Relaxed structures: amorphous Hf0.5Si0.5O1.45N0.36 on GaN

The learned potential PET-MAD made the insulator by melting and quenching. DFT then relaxed each cell, the stacks only partly.

A periodic stack with two interfaces, and hydrogen caps where the channel is cut (Ga120H18Hf20N136O65Si20), relaxed in r2SCAN:
379
Lattice="9.5674 5.5237 0 -9.5674 5.5237 0 0 0 46.5633" pbc="T T T"
Ga -1.545 2.806 0.046
Ga 4.847 2.837 0.011
Ga -0.035 0.022 0.097
Ga -0.047 5.549 0.147
Ga 6.334 5.552 0.142
Ga -1.584 8.311 0.095
N 3.181 7.302 0.523
N -6.329 7.353 0.536
N 0.073 1.894 0.621
N -4.847 4.598 0.562
N -1.691 4.667 0.612
N 1.589 10.103 0.633
N -3.181 1.899 0.654
N 1.49 4.61 0.746
N 4.755 4.639 0.729
N 7.945 4.62 0.693
N -3.176 7.402 0.679
N -0.01 7.389 0.706
Ga 3.188 7.346 2.539
Ga 3.188 1.842 2.553
Ga -3.189 1.855 2.604
Ga 0.018 1.859 2.569
Ga -4.794 4.603 2.56
Ga -1.613 4.614 2.587
Ga 1.585 4.597 2.633
Ga 4.774 4.608 2.631
Ga 7.969 4.603 2.63
Ga -3.189 7.369 2.608
Ga 0.002 7.37 2.633
Ga 1.599 10.12 2.591
N 0 0 3.237
N -4.784 2.762 3.237
N -1.595 2.762 3.237
N 1.595 2.762 3.237
N 4.784 2.762 3.237
N -6.378 5.524 3.237
N -3.189 5.524 3.237
N 0 5.524 3.237
N 3.189 5.524 3.237
N 6.378 5.524 3.237
N -1.595 8.286 3.237
N 1.595 8.286 3.237
Ga 0 0 5.194
Ga -4.784 2.762 5.194
Ga -1.595 2.762 5.194
Ga 1.595 2.762 5.194
Ga 4.784 2.762 5.194
Ga -6.378 5.524 5.194
Ga -3.189 5.524 5.194
Ga 0 5.524 5.194
Ga 3.189 5.524 5.194
Ga 6.378 5.524 5.194
Ga -1.595 8.286 5.194
Ga 1.595 8.286 5.194
N -3.189 1.841 5.835
N 0 1.841 5.835
N 3.189 1.841 5.835
N -7.973 4.603 5.835
N -4.784 4.603 5.835
N -1.595 4.603 5.835
N 1.595 4.603 5.835
N 4.784 4.603 5.835
N 7.973 4.603 5.835
N -3.189 7.365 5.835
N 0 7.365 5.835
N 3.189 7.365 5.835
Ga -3.189 1.841 7.792
Ga 0 1.841 7.792
Ga 3.189 1.841 7.792
Ga -7.973 4.603 7.792
Ga -4.784 4.603 7.792
Ga -1.595 4.603 7.792
Ga 1.595 4.603 7.792
Ga 4.784 4.603 7.792
Ga 7.973 4.603 7.792
Ga -3.189 7.365 7.792
Ga 0 7.365 7.792
Ga 3.189 7.365 7.792
N 0 0 8.432
N -4.784 2.762 8.432
N -1.595 2.762 8.432
N 1.595 2.762 8.432
N 4.784 2.762 8.432
N -6.378 5.524 8.432
N -3.189 5.524 8.432
N 0 5.524 8.432
N 3.189 5.524 8.432
N 6.378 5.524 8.432
N -1.595 8.286 8.432
N 1.595 8.286 8.432
Ga 0 0 10.389
Ga -4.784 2.762 10.389
Ga -1.595 2.762 10.389
Ga 1.595 2.762 10.389
Ga 4.784 2.762 10.389
Ga -6.378 5.524 10.389
Ga -3.189 5.524 10.389
Ga 0 5.524 10.389
Ga 3.189 5.524 10.389
Ga 6.378 5.524 10.389
Ga -1.595 8.286 10.389
Ga 1.595 8.286 10.389
N -3.189 1.841 11.029
N 0 1.841 11.029
N 3.189 1.841 11.029
N -7.973 4.603 11.029
N -4.784 4.603 11.029
N -1.595 4.603 11.029
N 1.595 4.603 11.029
N 4.784 4.603 11.029
N 7.973 4.603 11.029
N -3.189 7.365 11.029
N 0 7.365 11.029
N 3.189 7.365 11.029
H -3.189 1.841 12.049
H 0 1.841 12.049
H 3.189 1.841 12.049
H -7.973 4.603 12.049
H -1.595 4.603 12.049
H 4.784 4.603 12.049
H -3.189 7.365 12.049
H 0 7.365 12.049
H 3.189 7.365 12.049
H -3.189 1.841 16.009
H 0 1.841 16.009
H 3.189 1.841 16.009
H -7.973 4.603 16.009
H -1.595 4.603 16.009
H 4.784 4.603 16.009
H -3.189 7.365 16.009
H 0 7.365 16.009
H 3.189 7.365 16.009
N -3.189 1.841 17.029
N 0 1.841 17.029
N 3.189 1.841 17.029
N -7.973 4.603 17.029
N -4.784 4.603 17.029
N -1.595 4.603 17.029
N 1.595 4.603 17.029
N 4.784 4.603 17.029
N 7.973 4.603 17.029
N -3.189 7.365 17.029
N 0 7.365 17.029
N 3.189 7.365 17.029
Ga 0 0 17.669
Ga -4.784 2.762 17.669
Ga -1.595 2.762 17.669
Ga 1.595 2.762 17.669
Ga 4.784 2.762 17.669
Ga -6.378 5.524 17.669
Ga -3.189 5.524 17.669
Ga 0 5.524 17.669
Ga 3.189 5.524 17.669
Ga 6.378 5.524 17.669
Ga -1.595 8.286 17.669
Ga 1.595 8.286 17.669
N 0 0 19.626
N -4.784 2.762 19.626
N -1.595 2.762 19.626
N 1.595 2.762 19.626
N 4.784 2.762 19.626
N -6.378 5.524 19.626
N -3.189 5.524 19.626
N 0 5.524 19.626
N 3.189 5.524 19.626
N 6.378 5.524 19.626
N -1.595 8.286 19.626
N 1.595 8.286 19.626
Ga -3.189 1.841 20.266
Ga 0 1.841 20.266
Ga 3.189 1.841 20.266
Ga -7.973 4.603 20.266
Ga -4.784 4.603 20.266
Ga -1.595 4.603 20.266
Ga 1.595 4.603 20.266
Ga 4.784 4.603 20.266
Ga 7.973 4.603 20.266
Ga -3.189 7.365 20.266
Ga 0 7.365 20.266
Ga 3.189 7.365 20.266
N -3.189 1.841 22.223
N 0 1.841 22.223
N 3.189 1.841 22.223
N -7.973 4.603 22.223
N -4.784 4.603 22.223
N -1.595 4.603 22.223
N 1.595 4.603 22.223
N 4.784 4.603 22.223
N 7.973 4.603 22.223
N -3.189 7.365 22.223
N 0 7.365 22.223
N 3.189 7.365 22.223
Ga 0 0 22.863
Ga -4.784 2.762 22.863
Ga -1.595 2.762 22.863
Ga 1.595 2.762 22.863
Ga 4.784 2.762 22.863
Ga -6.378 5.524 22.863
Ga -3.189 5.524 22.863
Ga 0 5.524 22.863
Ga 3.189 5.524 22.863
Ga 6.378 5.524 22.863
Ga -1.595 8.286 22.863
Ga 1.595 8.286 22.863
N 0 0 24.82
N -4.784 2.762 24.82
N -1.595 2.762 24.82
N 1.595 2.762 24.82
N 4.784 2.762 24.82
N -6.378 5.524 24.82
N -3.189 5.524 24.82
N 0 5.524 24.82
N 3.189 5.524 24.82
N 6.378 5.524 24.82
N -1.595 8.286 24.82
N 1.595 8.286 24.82
Ga 1.615 4.604 25.441
Ga 7.971 4.61 25.376
Ga -3.203 7.347 25.431
Ga 0.024 7.361 25.439
Ga 0 1.85 25.456
Ga -3.195 1.858 25.485
Ga -7.943 4.594 25.485
Ga -4.78 4.603 25.523
Ga -1.594 4.594 25.533
Ga 4.762 4.603 25.47
Ga -6.385 7.354 25.463
Ga 3.184 7.364 25.531
N 1.658 4.593 27.333
N -1.595 10.111 27.303
N 0.013 1.812 27.401
N -7.896 4.598 27.431
N 4.753 4.599 27.418
N -6.379 7.347 27.386
N -3.182 7.33 27.373
N 0.011 7.367 27.388
N -4.735 4.601 27.463
N 3.163 7.376 27.487
N 6.378 7.359 27.463
N -1.546 4.538 27.56
Ga -1.596 8.265 27.721
Ga 6.363 5.488 27.903
Ga 0.053 11 27.892
Ga 1.625 2.774 28.003
Ga 0.095 5.5 28.018
Ga -4.788 8.249 27.979
Ga -1.569 2.65 28.14
Ga -4.803 2.778 28.175
Ga -6.312 5.543 28.165
Ga -3.164 5.508 28.239
Ga 3.144 5.545 28.176
Ga 1.581 8.323 28.215
O 0.897 5.761 29.631
O -0.279 10.643 29.661
O 1.418 3.083 29.763
O 6.618 5.233 29.772
O -4.717 8.245 29.793
O 3.619 5.642 30.011
O -6.126 5.804 29.95
N -3.169 5.838 30.048
O 4.714 8.267 29.978
O -1.404 1.906 30.071
N 1.32 8.416 30.079
Si 8.011 5.814 30.451
Si 0.726 6.949 30.696
Hf 5.001 4.501 30.935
O -0.859 7.086 31.041
Hf -4.806 6.616 31.13
Hf 0.177 2.97 31.173
Si -1.948 5.838 31.208
O -1.035 4.498 31.266
Hf 3.73 7.389 31.384
O 1.037 0.986 31.517
Hf 0.72 9.938 31.49
O 8.28 5.172 31.873
O 1.689 6.681 32.029
N 5.159 6.021 32.183
O 2.659 9.361 32.177
O 4.799 2.985 32.252
O -2.79 6.161 32.544
Si 1.632 1.431 33.016
N -6.301 6.426 33.028
N 1.159 3.082 33.075
O -4.596 4.472 33.193
O 0.288 8.881 33.229
Si -6.164 4.703 33.412
O 3.746 7.371 33.583
O 0.699 0.483 33.93
Si 4.936 6.181 33.877
Hf 1.77 7.536 33.967
Hf 4.27 2.623 34.217
O -1.321 3.646 34.206
Hf -3.073 5.289 34.433
Si 0.336 3.778 34.467
N 4.085 4.844 34.647
O 6.248 6.735 34.665
O -3.886 7.057 34.83
N 2.483 9.526 34.758
N 1.111 5.41 34.944
Hf 0.349 9.956 35.016
O 2.927 1.964 35.498
Hf -1.581 1.853 35.577
O -1.493 5.927 35.581
O 0.373 7.879 35.646
Si 2.825 5.326 35.718
N 0.402 2.766 35.838
N -4.224 4.075 35.814
O 8.643 5.557 36.008
Si -0.027 6.303 36.036
O 2.93 6.957 36.032
Hf 3.513 8.959 36.503
Si 1.917 2.622 36.554
N 2.628 4.203 36.981
O -2.176 2.765 37.229
Si -3.412 3.805 37.256
O -6.931 5.013 37.373
O 0.269 6.037 37.615
O -3.109 5.254 37.958
O -4.607 3.025 38.124
N 2.182 2.086 38.212
Si 2.71 3.714 38.604
Si -6.904 6.011 38.651
O 2.636 8.304 39.132
Si 0.44 5.681 39.189
O -5.371 5.917 39.313
Si -3.758 5.668 39.375
O 4.08 3.603 39.541
N 1.915 4.916 39.609
O -0.778 4.741 39.743
O -7.923 5.345 39.761
O -2.919 6.866 40.048
O 0.225 7.168 39.98
Hf 4.395 8.334 40.099
O -3.546 4.234 40.213
Hf 1.419 9.053 40.429
O 4.58 6.466 40.524
O -1.038 1.416 40.615
Hf -1.687 3.306 40.768
Hf 3.558 4.869 40.894
Hf -1.429 7.615 41.106
N -0.833 9.541 41.182
Si 8.8 5.677 41.591
N 3.024 8.9 41.715
O -3.263 2.727 42.096
O -0.554 3.75 42.317
O 0.68 0.403 42.433
O -4.573 5.462 42.461
O 2.445 4.118 42.576
O -0.228 7.022 42.643
O 7.589 5.814 42.748
O -3.022 7.706 42.711
O 4.88 4.526 42.751
Hf -5.675 4.107 43.293
O -5.654 7.608 43.315
Si -4.236 6.767 43.358
Hf 6.759 4.099 43.591
Si 3.792 3.678 43.744
Hf 0.758 3.989 43.671
Hf -2.87 1.941 43.799
Si -8.472 6.05 43.989
Si -0.053 7.298 44.195
O 1.192 2.119 44.442
O -6.994 5.319 44.442
O -4.647 2.8 44.606
O 1.316 8.002 44.71
O -1.496 2.936 44.766
O 5.299 3.35 44.847
O 0 5.7 44.797
O -3.909 6.064 44.806
O -1.351 8.217 44.766
O 6.399 5.707 44.878
O -0.065 10.885 44.853
N 2.747 4.177 45.052
Ga 1.744 2.865 46.397
Ga 3.116 5.376 46.503
Ga -6.442 5.518 46.497
Ga -3.288 5.613 46.494
Ga 1.569 8.259 46.533
Ga 4.777 8.266 46.518

A periodic stack with two interfaces, and hydrogen caps where the channel is cut (Ga120H18Hf20N136O65Si20), relaxed in r2SCAN:
379
Lattice="9.5674 5.5237 0 -9.5674 5.5237 0 0 0 45.6401" pbc="T T T"
Ga -1.629 8.202 0.031
Ga -4.778 2.774 0.116
Ga -1.586 2.794 0.137
Ga -3.177 5.524 0.086
Ga 3.278 5.522 0.093
Ga -6.411 5.598 0.051
N -0.024 1.811 0.633
N 3.15 1.94 0.638
N -4.789 4.636 0.647
N -1.496 4.681 0.589
N 6.4 7.339 0.636
N -3.262 7.355 0.638
N 3.201 7.399 0.647
N -1.552 10.073 0.623
N -7.967 4.601 0.67
N 1.657 4.635 0.696
N 4.883 4.596 0.67
N -0.038 7.435 0.726
Ga 0.008 1.829 2.596
Ga 3.185 1.866 2.58
Ga -4.792 4.613 2.612
Ga -1.569 4.626 2.582
Ga 1.598 4.607 2.611
Ga 4.801 4.597 2.601
Ga 6.38 7.349 2.609
Ga -3.204 7.373 2.6
Ga -0.003 7.375 2.623
Ga 3.178 7.372 2.599
Ga -1.583 10.118 2.577
Ga 1.589 10.12 2.59
N 0 0 3.237
N -4.784 2.762 3.237
N -1.595 2.762 3.237
N 1.595 2.762 3.237
N 4.784 2.762 3.237
N -6.378 5.524 3.237
N -3.189 5.524 3.237
N 0 5.524 3.237
N 3.189 5.524 3.237
N 6.378 5.524 3.237
N -1.595 8.286 3.237
N 1.595 8.286 3.237
Ga 0 0 5.194
Ga -4.784 2.762 5.194
Ga -1.595 2.762 5.194
Ga 1.595 2.762 5.194
Ga 4.784 2.762 5.194
Ga -6.378 5.524 5.194
Ga -3.189 5.524 5.194
Ga 0 5.524 5.194
Ga 3.189 5.524 5.194
Ga 6.378 5.524 5.194
Ga -1.595 8.286 5.194
Ga 1.595 8.286 5.194
N -3.189 1.841 5.834
N 0 1.841 5.834
N 3.189 1.841 5.834
N -7.973 4.603 5.834
N -4.784 4.603 5.834
N -1.595 4.603 5.834
N 1.595 4.603 5.834
N 4.784 4.603 5.834
N 7.973 4.603 5.834
N -3.189 7.365 5.834
N 0 7.365 5.834
N 3.189 7.365 5.834
Ga -3.189 1.841 7.792
Ga 0 1.841 7.792
Ga 3.189 1.841 7.792
Ga -7.973 4.603 7.792
Ga -4.784 4.603 7.792
Ga -1.595 4.603 7.792
Ga 1.595 4.603 7.792
Ga 4.784 4.603 7.792
Ga 7.973 4.603 7.792
Ga -3.189 7.365 7.792
Ga 0 7.365 7.792
Ga 3.189 7.365 7.792
N 0 0 8.432
N -4.784 2.762 8.432
N -1.595 2.762 8.432
N 1.595 2.762 8.432
N 4.784 2.762 8.432
N -6.378 5.524 8.432
N -3.189 5.524 8.432
N 0 5.524 8.432
N 3.189 5.524 8.432
N 6.378 5.524 8.432
N -1.595 8.286 8.432
N 1.595 8.286 8.432
Ga 0 0 10.389
Ga -4.784 2.762 10.389
Ga -1.595 2.762 10.389
Ga 1.595 2.762 10.389
Ga 4.784 2.762 10.389
Ga -6.378 5.524 10.389
Ga -3.189 5.524 10.389
Ga 0 5.524 10.389
Ga 3.189 5.524 10.389
Ga 6.378 5.524 10.389
Ga -1.595 8.286 10.389
Ga 1.595 8.286 10.389
N -3.189 1.841 11.029
N 0 1.841 11.029
N 3.189 1.841 11.029
N -7.973 4.603 11.029
N -4.784 4.603 11.029
N -1.595 4.603 11.029
N 1.595 4.603 11.029
N 4.784 4.603 11.029
N 7.973 4.603 11.029
N -3.189 7.365 11.029
N 0 7.365 11.029
N 3.189 7.365 11.029
H -3.189 1.841 12.049
H 0 1.841 12.049
H 3.189 1.841 12.049
H -7.973 4.603 12.049
H -1.595 4.603 12.049
H 4.784 4.603 12.049
H -3.189 7.365 12.049
H 0 7.365 12.049
H 3.189 7.365 12.049
H -3.189 1.841 16.009
H 0 1.841 16.009
H 3.189 1.841 16.009
H -7.973 4.603 16.009
H -1.595 4.603 16.009
H 4.784 4.603 16.009
H -3.189 7.365 16.009
H 0 7.365 16.009
H 3.189 7.365 16.009
N -3.189 1.841 17.029
N 0 1.841 17.029
N 3.189 1.841 17.029
N -7.973 4.603 17.029
N -4.784 4.603 17.029
N -1.595 4.603 17.029
N 1.595 4.603 17.029
N 4.784 4.603 17.029
N 7.973 4.603 17.029
N -3.189 7.365 17.029
N 0 7.365 17.029
N 3.189 7.365 17.029
Ga 0 0 17.669
Ga -4.784 2.762 17.669
Ga -1.595 2.762 17.669
Ga 1.595 2.762 17.669
Ga 4.784 2.762 17.669
Ga -6.378 5.524 17.669
Ga -3.189 5.524 17.669
Ga 0 5.524 17.669
Ga 3.189 5.524 17.669
Ga 6.378 5.524 17.669
Ga -1.595 8.286 17.669
Ga 1.595 8.286 17.669
N 0 0 19.626
N -4.784 2.762 19.626
N -1.595 2.762 19.626
N 1.595 2.762 19.626
N 4.784 2.762 19.626
N -6.378 5.524 19.626
N -3.189 5.524 19.626
N 0 5.524 19.626
N 3.189 5.524 19.626
N 6.378 5.524 19.626
N -1.595 8.286 19.626
N 1.595 8.286 19.626
Ga -3.189 1.841 20.266
Ga 0 1.841 20.266
Ga 3.189 1.841 20.266
Ga -7.973 4.603 20.266
Ga -4.784 4.603 20.266
Ga -1.595 4.603 20.266
Ga 1.595 4.603 20.266
Ga 4.784 4.603 20.266
Ga 7.973 4.603 20.266
Ga -3.189 7.365 20.266
Ga 0 7.365 20.266
Ga 3.189 7.365 20.266
N -3.189 1.841 22.223
N 0 1.841 22.223
N 3.189 1.841 22.223
N -7.973 4.603 22.223
N -4.784 4.603 22.223
N -1.595 4.603 22.223
N 1.595 4.603 22.223
N 4.784 4.603 22.223
N 7.973 4.603 22.223
N -3.189 7.365 22.223
N 0 7.365 22.223
N 3.189 7.365 22.223
Ga 0 0 22.863
Ga -4.784 2.762 22.863
Ga -1.595 2.762 22.863
Ga 1.595 2.762 22.863
Ga 4.784 2.762 22.863
Ga -6.378 5.524 22.863
Ga -3.189 5.524 22.863
Ga 0 5.524 22.863
Ga 3.189 5.524 22.863
Ga 6.378 5.524 22.863
Ga -1.595 8.286 22.863
Ga 1.595 8.286 22.863
N 0 0 24.82
N -4.784 2.762 24.82
N -1.595 2.762 24.82
N 1.595 2.762 24.82
N 4.784 2.762 24.82
N -6.378 5.524 24.82
N -3.189 5.524 24.82
N 0 5.524 24.82
N 3.189 5.524 24.82
N 6.378 5.524 24.82
N -1.595 8.286 24.82
N 1.595 8.286 24.82
Ga 0 1.824 25.407
Ga -1.589 4.612 25.412
Ga 1.591 4.598 25.439
Ga 4.783 4.596 25.438
Ga -6.372 7.358 25.431
Ga 6.365 7.36 25.447
Ga -7.967 4.601 25.525
Ga -4.772 4.602 25.502
Ga 7.97 4.602 25.47
Ga -3.201 7.362 25.495
Ga -0.004 7.373 25.537
Ga 3.178 7.385 25.473
N -0.035 1.76 27.312
N -1.552 4.583 27.304
N -6.391 7.327 27.34
N 1.596 4.563 27.356
N 4.77 4.597 27.366
N 7.93 4.605 27.414
N -3.271 7.346 27.446
N 6.348 7.344 27.415
N 3.152 7.425 27.41
N -7.955 4.601 27.513
N -4.73 4.577 27.476
N -0.054 7.38 27.568
Ga -1.58 2.742 27.839
Ga 1.543 2.661 27.913
Ga 3.179 5.565 27.933
Ga 0.021 5.481 28.047
Ga 6.329 5.516 27.998
Ga 4.671 2.773 28.055
Ga -6.33 5.543 28.087
Ga -3.095 5.492 28.097
Ga -1.731 8.328 28.138
Ga 4.769 8.263 28.086
Ga -0.02 11.028 28.092
Ga 1.583 8.282 28.264
O 1.54 2.408 29.712
O -1.425 2.867 29.667
O 3.045 5.645 29.716
N -2.214 5.561 29.798
O 0.308 4.886 29.87
O 9.2 5.454 29.887
O -5.838 5.719 29.874
N 4.325 3.025 30.001
O 5.848 5.478 29.962
O 4.771 8.027 29.958
N -2.295 8.575 30.007
O 1.564 8.42 30.112
Si -1.17 4.343 30.403
Hf 2.231 4.077 30.486
Si 5.8 3.847 30.636
Si -5.35 6.954 30.817
Si -2.352 6.965 30.77
Si 5.401 6.845 30.992
Hf -0.928 1.38 31.23
Hf -0.177 9.199 31.37
N -3.84 6.885 31.507
Hf 3.289 8.873 31.505
O -7.851 4.772 31.7
O -1.008 7.134 31.68
N -2.861 1.822 31.876
O -1.131 3.827 31.923
O 4.118 6.818 32.007
O 8.147 5.144 32.13
O 5.662 4.195 32.177
O -6.247 6.814 32.254
O 0.643 1.555 32.372
O 2.073 4.063 32.357
O -4.677 4.254 32.503
Si -7.717 6.086 32.691
Hf -2.767 3.395 33.239
O 2.508 8.229 33.154
N -0.328 8.905 33.403
Hf -4.276 6.247 33.501
O -2.525 5.378 33.695
Hf 6.971 4.348 33.78
Si 1.572 4.442 33.817
O 0.351 5.563 33.874
Hf -1.096 6.998 33.908
O -3.022 7.875 33.963
Hf 3.871 6.816 34.147
O -7.616 5.48 34.156
O 1.001 3.131 34.58
O -4.162 2.664 34.709
N 2.739 5.261 34.683
O 5.584 5.522 34.71
Hf 1.235 9.174 34.704
N -1.659 2.799 35.089
O -4.967 5.817 35.279
O 2.582 7.772 35.547
N -0.248 7.544 35.705
Si -0.112 3.064 35.76
O -2.161 9.625 35.838
Hf 1.286 6.232 35.861
Si -3.103 2.748 35.995
O 0.518 10.113 36.38
O -0.111 4.551 36.538
O -3.512 4.117 36.768
Hf 6.011 5.143 36.85
Si -4.715 5.234 36.761
O 0.539 1.999 36.868
O 6.358 7.064 37.064
O -6.069 4.553 37.353
O 4.116 4.861 37.425
Hf -0.952 8.671 37.42
O -4.19 6.427 37.709
O 1.637 6.152 37.79
Hf -7.907 4.847 37.938
Si 2.802 5.048 38.321
Si 0.994 2.388 38.422
O -1.473 6.865 38.376
N 7.112 4.303 38.489
N 1.715 3.847 38.646
Hf -0.259 5.068 38.569
O 0.582 8.965 38.685
O -0.545 2.889 38.933
N 1.703 1.033 39.172
O -2.29 4.64 39.441
Hf -3.258 6.362 39.426
O 3.218 5.863 39.68
Si 6.873 4.836 40.059
Hf -2.06 2.759 40.223
O 0.456 5.936 40.218
O -5.221 6.176 40.197
O 6.776 6.468 40.183
Si -6.765 6.512 40.514
Si 1.961 6.256 40.608
O 5.524 4.059 40.758
O 2.28 7.688 41.31
O 2.774 2.392 41.394
N -1.624 9.912 41.432
O -7.431 5.341 41.548
N -2.749 6.899 41.541
O -0.619 2.817 41.622
O -3.319 3.501 41.677
O 2.25 5.349 41.981
Hf -3.279 8.702 42.294
Hf 2.86 3.661 42.808
Si 8.327 5.092 42.837
Si -2.066 6.231 42.883
Si -0.404 3.571 43.001
O -0.804 5.187 42.979
Si -7.704 5.063 43.1
Hf 2.796 7.145 43.1
Si -3.349 3.577 43.227
N 0.185 10.854 43.647
O 4.697 2.977 43.691
O 2.2 9.069 43.73
N 1.059 3.321 43.81
O 6.969 5.096 43.773
O -3.224 5.194 43.775
O -4.608 2.788 43.877
O -1.846 2.982 43.863
O 3.694 5.491 43.943
O -1.864 7.563 43.873
O -6.748 6.044 43.962
O 1.245 6.743 44.288
Ga 1.503 2.816 45.605
Ga 4.752 2.794 45.577
Ga 6.453 5.475 45.598
Ga 0.231 5.689 45.574
Ga 1.564 8.29 45.564
Ga 0.036 11.01 45.587
